Relaxed structures from a DFT study of gaseous SnCl(OH); name: chloro(hydroxo)tin

They can include metastable forms and fragments. An ion may have rearranged or come apart. Learned potentials proposed many of the starting structures.

The neutral form of SnCl(OH) (1 Cl, 1 H, 1 O and 1 Sn atoms, singlet), relaxed in ωB97X-D3(BJ):
4
pbc="F F F"
Sn -1.231 0.346 -0.263
Cl 0.539 1.921 -0.135
O -0.121 -1.224 0.126
H 0.813 -1.043 0.272

The cation of SnCl(OH) (1 Cl, 1 H, 1 O and 1 Sn atoms, charge +1, doublet), relaxed in ωB97X-D3(BJ):
4
pbc="F F F"
Sn -0.078 0.431 -0.804
Cl -0.089 2.476 0.138
O 0.075 -0.99 0.475
H 0.092 -1.917 0.19

The anion of SnCl(OH) (1 Cl, 1 H, 1 O and 1 Sn atoms, charge -1, doublet), relaxed in ωB97X-D3(BJ):
4
pbc="F F F"
Sn 0.041 -1.097 0.843
Cl -1.666 0.76 0.844
O 1.047 -0.234 -0.725
H 0.577 0.571 -0.962
